Relaxed structures from a DFT study of the C vacancy at the C core of the basal 90° Shockley partial in SiC (P63mc)

They can include metastable forms and reference structures, such as a clean host or a free molecule. Learned potentials proposed many of the starting structures, and made any amorphous part.

The defect in the dipole's cell (C447Si448, charge -1, net moment 1 μB), relaxed in r2SCAN:
895
Lattice="19.5527 -20.1928 -1.5565 17.7566 20.1928 1.5522 0 0 12.3107" pbc="T T T"
Si 8.982 -2.329 -0.141
C 17.575 -17.965 -0.023
Si 19.368 -17.344 -0.022
C 19.452 -15.449 -0.02
Si 15.938 -14.795 -0.017
Si 21.243 -14.826 -0.023
C 15.969 -12.904 -0.014
C 21.282 -12.922 -0.02
Si 14.205 -12.273 -0.011
Si 19.512 -12.289 -0.017
Si 24.854 -12.319 -0.025
C 14.204 -10.4 -0.008
C 19.521 -10.396 -0.013
C 24.867 -10.403 -0.017
Si 12.429 -9.785 -0.007
Si 17.743 -9.765 -0.009
Si 23.086 -9.759 -0.015
Si 28.433 -9.77 -0.018
C 12.413 -7.912 -0.006
C 17.723 -7.873 -0.005
C 23.078 -7.847 -0.009
C 28.442 -7.837 -0.011
Si 8.88 -7.32 -0.014
Si 14.172 -7.28 -0.002
Si 19.492 -7.241 -0.006
Si 24.86 -7.202 -0.009
Si 30.235 -7.211 -0.019
C 8.883 -5.463 -0.026
C 14.134 -5.406 0.004
C 19.44 -5.351 -0.002
C 24.831 -5.288 -0.003
C 30.261 -5.292 -0.023
Si 10.644 -4.866 0.001
Si 5.417 -4.785 -0.016
Si 15.876 -4.747 0.003
Si 21.204 -4.707 -0.006
Si 32.082 -4.692 -0.015
Si 26.62 -4.621 0.03
C 10.656 -3.039 0.013
C 5.497 -2.91 -0.021
C 15.777 -2.857 0.01
C 21.089 -2.811 -0.007
C 32.162 -2.786 -0.022
Si 13.988 -2.252 0.018
Si 3.787 -2.226 -0.01
Si 19.268 -2.197 0.001
Si 24.643 -2.116 0.013
Si 30.375 -2.109 -0.032
C 13.774 -0.368 0.04
C 3.966 -0.335 -0.007
C 19.059 -0.312 0.004
C 36.003 -0.304 -0.017
Si 5.813 0.255 0.041
Si 17.242 0.31 0.021
C 26.565 -2.685 0.091
Si 11.955 0.222 0.093
Si 27.168 0.539 0.371
Si 9.242 0.069 1.15
Si 25.078 0.537 1.405
C 8.927 2.016 1.437
C 20.227 -17.979 1.519
C 22.116 -15.467 1.516
C 16.804 -15.432 1.52
Si 23.919 -14.857 1.511
Si 18.583 -14.809 1.518
C 13.324 -12.88 1.528
C 18.622 -12.912 1.521
C 23.952 -12.942 1.515
Si 16.856 -12.281 1.524
Si 22.179 -12.298 1.519
C 11.548 -10.406 1.532
C 16.86 -10.398 1.528
C 22.192 -10.396 1.524
C 27.54 -10.417 1.52
Si 9.772 -9.795 1.53
Si 15.084 -9.775 1.531
Si 20.41 -9.763 1.527
Si 25.762 -9.761 1.522
C 9.765 -7.93 1.523
C 15.065 -7.893 1.534
C 20.393 -7.863 1.532
C 25.763 -7.836 1.528
Si 11.53 -7.313 1.538
Si 16.825 -7.256 1.535
Si 22.169 -7.228 1.53
Si 27.55 -7.193 1.533
C 11.511 -5.455 1.547
C 6.276 -5.422 1.521
C 16.776 -5.371 1.54
C 22.121 -5.332 1.533
C 27.558 -5.271 1.545
Si 8.044 -4.791 1.509
Si 13.243 -4.783 1.543
Si 18.529 -4.726 1.537
Si 23.894 -4.677 1.534
Si 29.385 -4.659 1.53
C 2.892 -2.862 1.53
C 8.111 -2.899 1.462
C 18.415 -2.833 1.54
C 23.778 -2.782 1.537
C 29.454 -2.761 1.53
Si 6.392 -2.244 1.504
Si 21.94 -2.175 1.536
Si 33.117 -2.175 1.521
C 6.591 -0.424 1.524
C 1.333 -0.315 1.536
C 21.694 -0.292 1.534
C 33.356 -0.282 1.494
Si 3.147 0.299 1.538
Si 19.894 0.329 1.546
Si 35.159 0.335 1.514
Si 29.924 0.394 1.521
C 3.345 2.194 1.53
C 19.726 2.222 1.546
Si 10.721 2.701 1.524
Si 5.176 2.792 1.52
Si 21.468 2.867 1.543
Si 31.856 2.894 1.539
C 10.674 4.626 1.532
C 5.243 4.697 1.523
C 16.066 4.709 1.545
C 21.396 4.752 1.547
C 31.919 4.781 1.54
Si 7.056 5.286 1.509
Si 12.456 5.294 1.541
Si 17.835 5.354 1.545
Si 28.424 5.462 1.548
C 7.077 7.217 1.525
C 12.438 7.212 1.541
C 17.797 7.251 1.544
C 28.424 7.326 1.545
Si 10.651 7.84 1.537
Si 16.011 7.867 1.544
Si 21.342 7.894 1.547
C 10.657 9.763 1.54
C 16.007 9.762 1.543
C 21.331 9.772 1.545
C 26.643 9.784 1.546
Si 14.229 10.397 1.543
Si 19.56 10.401 1.544
Si 24.869 10.398 1.545
C 14.252 12.305 1.544
C 19.576 12.292 1.543
C 24.869 12.265 1.541
Si 16.042 12.929 1.544
Si 21.353 12.911 1.542
C 16.097 14.823 1.544
C 21.395 14.79 1.54
Si 17.895 15.452 1.543
C 18.004 17.348 1.544
Si 16.256 17.994 1.543
C 13.174 -2.897 1.556
Si 11.397 -2.308 1.552
Si 16.61 -2.216 1.551
Si 27.662 -2.094 1.606
C 11.102 -0.435 1.6
C 16.389 -0.332 1.567
Si 14.557 0.278 1.593
C 14.38 2.172 1.556
C 30.08 2.289 1.556
C 24.909 2.389 1.553
Si 16.149 2.817 1.55
Si 26.661 2.994 1.602
C 26.663 4.85 1.575
Si 23.146 5.409 1.553
C 23.119 7.288 1.55
Si 26.65 7.923 1.552
C 28.154 -0.239 1.737
C 8.888 -5.461 3.044
Si 8.893 -2.178 3.031
Si 24.684 -2.12 3.045
C 24.411 -0.236 3.002
C 30.817 -0.25 3.011
Si 5.829 0.243 3.033
Si 32.561 0.36 3.046
C 6.065 2.14 3.045
Si 7.934 2.667 2.974
C 7.956 4.612 3.028
C 17.57 -17.964 3.056
Si 19.364 -17.341 3.055
C 19.449 -15.447 3.057
Si 15.948 -14.781 3.061
Si 21.24 -14.824 3.053
C 15.975 -12.896 3.064
C 21.28 -12.921 3.057
Si 14.207 -12.275 3.068
Si 19.51 -12.288 3.061
Si 24.856 -12.32 3.052
C 14.206 -10.403 3.07
C 19.52 -10.396 3.066
C 24.868 -10.404 3.06
Si 12.432 -9.79 3.07
Si 17.742 -9.767 3.068
Si 23.086 -9.76 3.063
Si 28.433 -9.768 3.062
C 12.42 -7.924 3.069
C 17.721 -7.874 3.073
C 23.078 -7.847 3.068
C 28.442 -7.836 3.072
Si 8.886 -7.32 3.056
Si 14.174 -7.281 3.072
Si 19.49 -7.242 3.071
Si 24.86 -7.203 3.067
Si 30.235 -7.211 3.073
C 14.137 -5.406 3.077
C 19.437 -5.353 3.075
C 24.834 -5.291 3.069
C 30.263 -5.293 3.081
Si 5.424 -4.782 3.059
Si 10.625 -4.815 3.075
Si 15.876 -4.746 3.08
Si 21.201 -4.709 3.073
Si 32.088 -4.7 3.07
Si 26.623 -4.623 3.075
C 5.517 -2.908 3.055
C 10.609 -2.932 3.1
C 15.774 -2.854 3.088
C 21.083 -2.816 3.074
C 32.181 -2.804 3.073
C 26.573 -2.689 3.078
Si 13.979 -2.25 3.101
Si 3.802 -2.229 3.064
Si 19.265 -2.199 3.079
Si 30.413 -2.113 3.066
C 3.988 -0.338 3.079
C 19.047 -0.315 3.078
C 35.995 -0.302 3.065
Si 0.501 0.321 3.078
Si 17.244 0.31 3.092
Si 22.554 0.361 3.052
C 11.66 2.1 3.092
C 17.07 2.203 3.087
C 22.354 2.248 3.084
C 32.707 2.255 3.071
C 27.524 2.378 3.148
Si 2.486 2.827 3.074
Si 13.445 2.768 3.094
Si 18.823 2.844 3.082
Si 24.07 2.933 3.103
Si 34.483 2.871 3.068
Si 29.275 3 3.091
C 13.373 4.67 3.083
C 18.74 4.731 3.083
C 24.03 4.804 3.103
C 29.298 4.853 3.082
Si 9.753 5.254 3.065
Si 15.152 5.328 3.084
Si 20.499 5.377 3.084
Si 25.781 5.45 3.109
Si 31.068 5.438 3.079
C 9.757 7.193 3.074
C 15.12 7.234 3.082
C 20.463 7.266 3.084
C 25.769 7.316 3.094
Si 7.978 7.849 3.067
Si 13.329 7.85 3.081
Si 18.683 7.881 3.083
Si 23.994 7.912 3.089
Si 29.309 7.924 3.085
C 13.331 9.76 3.081
C 18.674 9.768 3.082
C 23.986 9.779 3.084
Si 11.552 10.411 3.079
Si 16.9 10.399 3.081
Si 22.216 10.404 3.082
C 11.569 12.338 3.083
C 16.921 12.298 3.082
C 22.226 12.286 3.08
Si 13.367 12.947 3.081
Si 18.704 12.923 3.081
Si 24.002 12.899 3.078
C 13.412 14.848 3.081
C 18.757 14.812 3.081
Si 20.546 15.44 3.08
Si 15.223 15.466 3.082
C 15.327 17.365 3.081
Si 18.914 17.983 3.084
C 13.685 -0.373 3.151
Si 11.784 0.201 3.195
Si 27.874 0.565 3.442
Si 8.451 0.035 4.334
C 8.084 -2.99 4.548
Si 29.968 0.54 4.469
C 8.82 2 4.484
C 20.225 -17.977 4.591
Si 22.035 -17.361 4.588
C 22.115 -15.464 4.589
C 16.801 -15.434 4.599
Si 23.918 -14.854 4.582
Si 18.581 -14.809 4.597
C 13.321 -12.888 4.607
C 18.621 -12.912 4.6
C 23.952 -12.941 4.589
Si 16.856 -12.28 4.604
Si 22.178 -12.297 4.595
C 11.55 -10.407 4.609
C 16.86 -10.397 4.608
C 22.191 -10.395 4.601
C 27.539 -10.417 4.597
Si 9.774 -9.8 4.605
Si 15.084 -9.773 4.609
Si 20.41 -9.762 4.604
Si 25.762 -9.759 4.599
C 9.768 -7.939 4.594
C 15.064 -7.891 4.613
C 20.395 -7.861 4.609
C 25.762 -7.834 4.606
Si 11.531 -7.319 4.601
Si 16.825 -7.256 4.612
Si 22.172 -7.225 4.607
Si 27.545 -7.183 4.611
C 11.516 -5.459 4.602
C 6.267 -5.444 4.597
C 16.775 -5.372 4.617
C 22.128 -5.326 4.61
C 27.535 -5.247 4.624
Si 8.037 -4.844 4.577
Si 13.254 -4.798 4.62
Si 18.528 -4.726 4.615
Si 23.905 -4.67 4.607
Si 29.34 -4.608 4.606
C 2.897 -2.859 4.606
C 13.2 -2.921 4.638
C 18.415 -2.834 4.619
C 23.812 -2.767 4.6
C 29.337 -2.633 4.602
Si 6.393 -2.296 4.595
Si 16.613 -2.218 4.626
Si 21.952 -2.172 4.605
Si 33.127 -2.176 4.603
C 6.63 -0.411 4.61
C 1.361 -0.315 4.622
C 16.405 -0.332 4.63
C 21.695 -0.292 4.582
C 33.356 -0.283 4.6
Si 3.193 0.298 4.63
Si 14.588 0.281 4.649
Si 19.892 0.328 4.606
Si 35.156 0.337 4.606
Si 25.118 0.388 4.601
C 3.365 2.19 4.615
C 14.397 2.175 4.629
C 19.72 2.221 4.62
C 24.957 2.287 4.634
C 30.138 2.391 4.619
Si 10.684 2.656 4.601
Si 5.203 2.772 4.601
Si 16.158 2.821 4.625
Si 21.461 2.867 4.62
Si 31.889 2.937 4.612
C 10.653 4.601 4.612
C 5.253 4.682 4.604
C 16.071 4.712 4.622
C 21.393 4.754 4.623
C 31.938 4.81 4.615
Si 7.065 5.273 4.581
Si 12.448 5.282 4.618
Si 17.838 5.356 4.622
Si 23.14 5.421 4.629
Si 28.424 5.451 4.631
C 7.08 7.21 4.601
C 12.434 7.206 4.619
C 17.799 7.252 4.621
C 23.115 7.296 4.626
C 28.425 7.319 4.625
Si 10.65 7.842 4.613
Si 16.012 7.868 4.62
Si 21.34 7.897 4.623
Si 26.651 7.922 4.63
C 10.657 9.765 4.617
C 16.007 9.764 4.62
C 21.33 9.774 4.62
C 26.644 9.782 4.622
Si 14.229 10.4 4.619
Si 19.56 10.403 4.62
Si 24.87 10.398 4.621
C 14.252 12.308 4.62
C 19.577 12.293 4.62
C 24.872 12.269 4.616
Si 16.042 12.93 4.62
Si 21.354 12.913 4.619
C 16.097 14.824 4.62
C 21.399 14.793 4.617
Si 17.895 15.454 4.62
C 18.004 17.35 4.622
Si 16.254 17.995 4.621
Si 11.433 -2.371 4.668
Si 27.381 -2.065 4.673
Si 26.667 2.975 4.676
C 26.661 4.836 4.65
C 26.893 -0.232 4.799
C 11.034 -0.548 4.896
C 9.513 -0.574 5.666
Si 8.988 -2.402 6.043
C 17.573 -17.965 6.13
Si 19.365 -17.341 6.129
C 19.451 -15.447 6.133
Si 15.937 -14.795 6.139
Si 21.241 -14.823 6.13
C 15.969 -12.904 6.142
C 21.281 -12.92 6.134
Si 14.205 -12.274 6.144
Si 19.511 -12.288 6.138
Si 24.854 -12.316 6.127
C 14.205 -10.401 6.147
C 19.521 -10.396 6.143
C 24.866 -10.402 6.137
Si 12.429 -9.788 6.148
Si 17.743 -9.765 6.146
Si 23.085 -9.759 6.14
Si 28.433 -9.768 6.137
C 12.414 -7.916 6.149
C 23.077 -7.847 6.146
C 28.442 -7.837 6.145
Si 8.886 -7.347 6.132
Si 19.491 -7.241 6.149
Si 24.859 -7.201 6.146
Si 30.235 -7.211 6.136
C 8.896 -5.503 6.114
C 30.261 -5.292 6.132
Si 5.417 -4.803 6.134
Si 21.204 -4.707 6.149
Si 32.082 -4.692 6.14
C 5.498 -2.92 6.13
C 21.09 -2.811 6.147
C 32.161 -2.786 6.133
Si 3.798 -2.234 6.149
Si 30.374 -2.109 6.123
C 24.233 -0.261 6.105
C 36.007 -0.304 6.137
C 30.638 -0.217 6.075
Si 0.499 0.323 6.146
Si 22.489 0.352 6.132
Si 32.492 0.371 6.117
C 32.694 2.257 6.149
Si 7.965 2.674 6.077
Si 34.477 2.868 6.148
C 7.963 4.617 6.115
Si 9.758 5.265 6.142
Si 7.978 7.852 6.142
C 17.722 -7.873 6.15
Si 14.173 -7.282 6.154
C 14.136 -5.408 6.162
C 19.44 -5.351 6.152
C 24.831 -5.288 6.152
Si 10.654 -4.893 6.16
Si 15.879 -4.749 6.16
Si 26.62 -4.621 6.185
C 10.671 -3.07 6.185
C 15.785 -2.859 6.169
C 26.565 -2.685 6.246
Si 14 -2.255 6.179
Si 19.269 -2.198 6.155
Si 24.643 -2.116 6.168
C 13.799 -0.368 6.201
C 4.066 -0.345 6.19
C 19.059 -0.313 6.156
Si 5.956 0.233 6.217
Si 17.243 0.31 6.171
C 6.103 2.129 6.156
C 11.696 2.115 6.153
C 17.069 2.203 6.167
C 22.345 2.248 6.154
C 27.513 2.356 6.227
Si 13.466 2.789 6.16
Si 18.824 2.841 6.162
Si 24.064 2.937 6.156
Si 29.266 2.948 6.174
C 13.383 4.684 6.159
C 18.741 4.73 6.162
C 24.027 4.806 6.16
C 29.291 4.822 6.168
Si 15.159 5.335 6.159
Si 20.5 5.376 6.162
Si 25.781 5.447 6.182
Si 31.062 5.427 6.157
C 9.758 7.199 6.151
C 15.124 7.238 6.159
C 20.464 7.265 6.162
C 25.769 7.314 6.17
Si 13.333 7.853 6.155
Si 18.683 7.881 6.16
Si 23.994 7.911 6.165
Si 29.31 7.924 6.162
C 13.334 9.76 6.156
C 18.674 9.768 6.159
C 23.985 9.777 6.16
Si 11.555 10.408 6.156
Si 16.899 10.399 6.159
Si 22.214 10.4 6.159
C 11.575 12.327 6.16
C 16.921 12.298 6.159
C 22.222 12.279 6.157
Si 13.37 12.945 6.161
Si 18.704 12.923 6.158
Si 23.997 12.884 6.155
C 13.418 14.845 6.163
C 18.758 14.812 6.158
Si 20.547 15.439 6.156
Si 15.226 15.465 6.16
C 15.333 17.363 6.161
Si 18.919 17.983 6.161
Si 12.004 0.224 6.261
Si 27.168 0.539 6.526
Si 9.434 0.197 7.415
Si 8.033 -4.88 7.637
C 8.074 -3.04 7.563
C 33.354 -0.282 7.647
Si 25.078 0.537 7.56
C 8.975 2.088 7.578
C 20.222 -17.978 7.668
Si 22.032 -17.36 7.665
C 22.115 -15.463 7.667
C 16.804 -15.432 7.676
Si 23.918 -14.852 7.66
Si 18.583 -14.809 7.673
C 13.325 -12.881 7.684
C 18.622 -12.912 7.677
C 23.952 -12.939 7.667
Si 16.856 -12.281 7.68
Si 22.178 -12.297 7.673
C 11.549 -10.408 7.688
C 16.86 -10.398 7.683
C 22.191 -10.395 7.679
C 27.539 -10.416 7.675
Si 9.773 -9.801 7.687
Si 15.085 -9.776 7.687
Si 20.409 -9.763 7.682
Si 25.761 -9.76 7.677
C 9.766 -7.939 7.681
C 15.065 -7.894 7.69
C 20.393 -7.862 7.687
C 25.763 -7.835 7.683
Si 11.532 -7.324 7.696
Si 16.826 -7.257 7.691
Si 22.169 -7.227 7.685
Si 27.55 -7.193 7.688
C 6.258 -5.454 7.675
C 11.516 -5.468 7.708
C 16.778 -5.372 7.696
C 22.121 -5.332 7.689
C 27.558 -5.271 7.701
Si 13.247 -4.787 7.702
Si 18.53 -4.726 7.693
Si 23.894 -4.677 7.69
Si 29.385 -4.659 7.685
C 2.889 -2.868 7.681
C 13.181 -2.899 7.718
C 18.42 -2.834 7.696
C 23.778 -2.782 7.692
C 29.454 -2.761 7.685
Si 6.378 -2.357 7.677
Si 11.409 -2.312 7.714
Si 16.618 -2.217 7.708
Si 21.94 -2.175 7.691
Si 33.116 -2.175 7.675
C 1.341 -0.316 7.683
C 16.404 -0.332 7.722
C 21.694 -0.292 7.689
Si 3.155 0.302 7.687
Si 19.894 0.329 7.7
Si 35.155 0.336 7.665
Si 29.924 0.394 7.676
C 3.349 2.195 7.681
C 14.387 2.177 7.714
C 19.725 2.222 7.701
C 30.08 2.289 7.711
C 24.909 2.389 7.708
Si 5.183 2.789 7.671
Si 10.757 2.751 7.679
Si 16.154 2.821 7.707
Si 21.468 2.867 7.698
Si 31.855 2.894 7.694
C 5.247 4.693 7.673
C 10.689 4.655 7.688
C 16.069 4.712 7.701
C 21.396 4.752 7.702
C 26.663 4.85 7.73
C 31.919 4.78 7.695
Si 7.057 5.291 7.652
Si 12.469 5.31 7.697
Si 17.837 5.356 7.7
Si 23.146 5.408 7.708
Si 28.425 5.461 7.704
C 7.077 7.22 7.675
C 12.444 7.222 7.696
C 17.799 7.252 7.699
C 23.119 7.287 7.705
C 28.425 7.325 7.7
Si 10.653 7.845 7.691
Si 16.012 7.869 7.699
Si 21.342 7.892 7.701
Si 26.651 7.922 7.707
C 10.657 9.766 7.695
C 16.008 9.764 7.698
C 21.331 9.77 7.698
C 26.645 9.782 7.7
Si 14.229 10.399 7.697
Si 19.56 10.4 7.698
Si 24.868 10.392 7.698
C 14.252 12.306 7.699
C 19.575 12.29 7.697
C 24.868 12.258 7.694
Si 16.042 12.929 7.698
Si 21.351 12.906 7.696
C 16.097 14.823 7.699
C 21.394 14.786 7.694
Si 17.895 15.451 7.697
C 18.005 17.347 7.698
Si 16.257 17.994 7.697
Si 27.661 -2.094 7.762
C 11.189 -0.423 7.792
Si 14.585 0.284 7.752
Si 26.661 2.994 7.758
C 6.753 -0.522 7.872
C 28.154 -0.24 7.892
C 8.269 -0.53 8.633
Si 8.806 -2.353 9.101
Si 7.937 2.716 9.123
C 17.57 -17.965 9.211
Si 19.364 -17.343 9.209
C 19.45 -15.448 9.211
Si 15.948 -14.782 9.217
Si 21.24 -14.824 9.208
C 15.976 -12.897 9.22
C 21.281 -12.92 9.212
Si 14.208 -12.276 9.224
Si 19.511 -12.289 9.216
Si 24.855 -12.318 9.207
C 14.207 -10.404 9.226
C 19.521 -10.396 9.221
C 24.867 -10.403 9.215
Si 12.432 -9.792 9.228
Si 17.742 -9.767 9.224
Si 23.086 -9.76 9.218
Si 28.432 -9.768 9.218
C 12.42 -7.926 9.23
C 17.722 -7.875 9.229
C 23.078 -7.847 9.223
C 28.442 -7.836 9.227
Si 8.883 -7.331 9.217
Si 14.175 -7.283 9.229
Si 19.491 -7.242 9.227
Si 24.86 -7.203 9.223
Si 30.235 -7.211 9.229
C 8.88 -5.476 9.202
C 14.139 -5.408 9.234
C 19.438 -5.353 9.231
C 24.833 -5.291 9.225
C 30.263 -5.293 9.237
Si 5.412 -4.81 9.222
Si 10.619 -4.828 9.225
Si 15.878 -4.746 9.237
Si 21.202 -4.709 9.229
Si 32.088 -4.7 9.225
Si 26.623 -4.623 9.23
C 5.495 -2.935 9.222
C 10.577 -2.938 9.237
C 15.781 -2.855 9.244
C 21.084 -2.816 9.23
C 32.181 -2.804 9.228
C 26.573 -2.689 9.233
Si 3.784 -2.244 9.221
Si 19.267 -2.199 9.236
Si 24.684 -2.12 9.201
Si 30.413 -2.113 9.222
C 3.96 -0.347 9.229
C 19.05 -0.315 9.234
C 35.988 -0.302 9.212
C 24.411 -0.236 9.158
C 30.817 -0.25 9.166
Si 0.488 0.322 9.221
Si 22.554 0.361 9.207
Si 32.561 0.36 9.2
C 6.061 2.134 9.195
C 17.072 2.204 9.244
C 22.354 2.249 9.239
C 32.707 2.255 9.226
Si 18.824 2.844 9.239
Si 34.482 2.87 9.222
Si 29.275 3 9.247
C 7.952 4.638 9.176
C 13.378 4.68 9.239
C 18.741 4.732 9.239
C 29.298 4.852 9.238
Si 9.757 5.27 9.22
Si 15.156 5.333 9.24
Si 20.5 5.377 9.24
Si 31.069 5.437 9.235
C 9.757 7.201 9.229
C 15.122 7.237 9.238
C 20.464 7.265 9.24
C 25.77 7.316 9.25
Si 7.977 7.852 9.221
Si 13.332 7.855 9.238
Si 18.683 7.88 9.238
Si 23.994 7.91 9.244
Si 29.31 7.922 9.24
C 13.332 9.763 9.237
C 18.673 9.767 9.237
C 23.985 9.775 9.239
Si 11.552 10.412 9.235
Si 16.899 10.399 9.237
Si 22.212 10.396 9.238
C 11.569 12.338 9.238
C 16.92 12.297 9.237
C 22.218 12.274 9.235
Si 13.367 12.947 9.237
Si 18.702 12.921 9.236
Si 23.992 12.875 9.233
C 13.412 14.848 9.236
C 18.755 14.809 9.236
Si 20.543 15.432 9.234
Si 15.223 15.466 9.236
C 15.326 17.364 9.234
Si 18.913 17.981 9.235
Si 13.991 -2.247 9.258
C 13.728 -0.366 9.307
Si 5.759 0.239 9.256
Si 17.25 0.311 9.251
C 11.668 2.119 9.252
C 27.524 2.378 9.304
Si 13.454 2.78 9.254
Si 24.069 2.933 9.258
C 24.03 4.804 9.258
Si 25.782 5.449 9.264
Si 11.856 0.217 9.367
Si 27.874 0.565 9.598
Si 8.317 0.212 10.435
Si 29.968 0.54 10.625
C 20.224 -17.979 10.747
Si 22.033 -17.362 10.745
C 22.115 -15.464 10.745
Si 23.917 -14.852 10.739
C 23.952 -12.94 10.745
Si 8.02 -4.845 10.737
C 8.056 -2.99 10.694
C 21.695 -0.292 10.739
C 8.781 2.079 10.656
Si 7.061 5.28 10.74
C 16.802 -15.435 10.755
Si 18.583 -14.811 10.753
C 13.321 -12.887 10.762
C 18.622 -12.913 10.756
Si 16.856 -12.281 10.76
Si 22.178 -12.298 10.751
C 11.548 -10.405 10.766
C 16.86 -10.398 10.763
C 22.191 -10.396 10.757
C 27.539 -10.418 10.753
Si 9.771 -9.796 10.765
Si 15.085 -9.773 10.765
Si 20.41 -9.762 10.76
Si 25.761 -9.76 10.755
C 9.763 -7.93 10.759
C 15.065 -7.891 10.769
C 20.395 -7.861 10.765
C 25.762 -7.834 10.762
Si 11.529 -7.314 10.76
Si 16.826 -7.256 10.768
Si 22.172 -7.225 10.763
Si 27.545 -7.184 10.767
C 6.259 -5.452 10.758
C 11.509 -5.453 10.758
C 16.776 -5.372 10.774
C 22.128 -5.326 10.766
C 27.535 -5.247 10.78
Si 13.251 -4.796 10.773
Si 18.529 -4.726 10.771
Si 23.905 -4.67 10.763
Si 29.34 -4.608 10.762
C 2.886 -2.865 10.76
C 13.189 -2.92 10.782
C 18.417 -2.834 10.775
C 23.812 -2.767 10.756
C 29.337 -2.633 10.758
Si 11.421 -2.359 10.799
Si 6.37 -2.284 10.762
Si 16.616 -2.217 10.784
Si 21.952 -2.172 10.762
Si 33.127 -2.176 10.758
Si 27.381 -2.065 10.828
C 6.56 -0.392 10.798
C 1.325 -0.316 10.761
C 16.412 -0.331 10.791
C 33.356 -0.283 10.755
Si 3.134 0.302 10.772
Si 14.598 0.284 10.814
Si 19.893 0.328 10.763
Si 35.156 0.336 10.76
Si 25.118 0.388 10.757
C 3.348 2.194 10.758
C 14.398 2.178 10.789
C 19.721 2.221 10.776
C 24.957 2.287 10.79
C 30.138 2.391 10.774
Si 10.674 2.672 10.761
Si 5.185 2.789 10.752
Si 16.159 2.822 10.783
Si 21.461 2.867 10.776
Si 31.89 2.937 10.768
Si 26.667 2.975 10.831
C 10.651 4.611 10.766
C 5.247 4.693 10.751
C 16.072 4.713 10.779
C 21.393 4.754 10.779
C 26.661 4.836 10.806
C 31.938 4.809 10.771
Si 12.447 5.287 10.774
Si 17.839 5.357 10.778
Si 23.14 5.421 10.785
Si 28.424 5.451 10.787
C 7.08 7.213 10.758
C 12.434 7.209 10.773
C 17.8 7.252 10.777
C 23.115 7.295 10.783
C 28.425 7.319 10.781
Si 10.65 7.844 10.77
Si 16.013 7.868 10.777
Si 21.34 7.895 10.779
Si 26.651 7.921 10.786
C 10.657 9.766 10.773
C 16.007 9.764 10.776
C 21.329 9.771 10.777
C 26.644 9.781 10.78
Si 14.229 10.4 10.776
Si 19.558 10.4 10.777
Si 24.869 10.393 10.777
C 14.251 12.308 10.776
C 19.572 12.289 10.776
C 24.868 12.261 10.773
Si 16.042 12.929 10.776
Si 21.349 12.904 10.775
C 16.096 14.823 10.775
C 21.39 14.782 10.773
Si 17.893 15.452 10.774
C 18 17.349 10.773
Si 16.251 17.994 10.773
C 11.053 -0.528 10.974
C 26.893 -0.232 10.955
C 9.521 -0.547 11.587
C 30.639 -0.217 12.231
Si 7.921 2.682 12.248
C 24.234 -0.261 12.261
Si 0.493 0.321 12.304
Si 22.49 0.352 12.288
Si 32.494 0.37 12.274
C 11.677 2.112 12.306
C 6.056 2.151 12.295
C 17.069 2.203 12.324
C 22.345 2.248 12.31
C 32.695 2.256 12.305
Si 13.453 2.784 12.316
Si 18.824 2.841 12.319
Si 24.064 2.937 12.312
Si 29.266 2.948 12.329
Si 34.479 2.867 12.305
C 7.952 4.62 12.283
C 13.377 4.68 12.314
C 18.741 4.73 12.318
C 24.027 4.806 12.316
C 29.291 4.822 12.324
Si 9.752 5.26 12.302
Si 15.155 5.333 12.315
Si 20.5 5.376 12.319
Si 25.781 5.447 12.338
Si 31.062 5.427 12.313
C 9.756 7.197 12.307
C 15.122 7.236 12.314
C 20.464 7.265 12.319
C 25.769 7.314 12.326
Si 7.977 7.85 12.301
Si 13.33 7.85 12.313
Si 18.683 7.88 12.317
Si 23.994 7.911 12.322
Si 29.309 7.925 12.318
C 13.333 9.759 12.313
C 18.673 9.767 12.316
C 23.985 9.777 12.318
Si 11.554 10.407 12.313
Si 16.899 10.399 12.315
Si 22.213 10.398 12.316
C 11.574 12.327 12.316
C 16.92 12.297 12.315
C 22.219 12.276 12.314
Si 13.369 12.945 12.317
Si 18.702 12.922 12.315
Si 23.993 12.88 12.313
C 13.418 14.845 12.319
C 18.754 14.81 12.314
Si 20.542 15.435 12.313
Si 15.226 15.465 12.316
C 15.333 17.363 12.316
Si 18.909 17.982 12.314
C 27.513 2.356 12.383
